Relaxed structures: F-43m AlSb(110) on F-43m ZrCoBi(110)

1 cell of AlSb(110) on 1 of ZrCoBi(110), with [1-10] along [1-10]; the film is strained by +0.0% and +0.0% in the plane and +0.1% along its normal. The learned potential PET-MAD placed the film on the substrate, for up to three pairs of terminations. DFT then relaxed up to 6 Å on each side of the interface, with the rest of the substrate held and the rest of the film rigid, and the same atoms of each slab alone.

The strained slab of F-43m AlSb(110) alone (11 Al and 11 Sb atoms), relaxed in r2SCAN+rVV10:
22
Lattice="4.361 0 0 0 6.1675 0 0 0 35.84" pbc="T T F"
Sb 2.165 5.838 6.778
Al 4.346 0.928 7.574
Al 2.173 4.521 9.106
Sb 4.352 2.97 9.238
Al 4.352 1.389 11.399
Sb 2.171 6.009 11.357
Sb 4.347 2.949 13.556
Al 2.168 4.492 13.556
Al 4.349 1.408 15.737
Sb 2.166 6.032 15.737
Sb 4.347 2.949 17.919
Al 2.168 4.492 17.919
Al 4.349 1.408 20.1
Sb 2.166 6.032 20.1
Sb 4.347 2.949 22.282
Al 2.168 4.492 22.281
Al 4.351 1.389 24.439
Sb 2.171 6.007 24.482
Sb 4.352 2.97 26.599
Al 2.173 4.522 26.734
Al 4.347 0.93 28.264
Sb 2.166 5.841 29.062
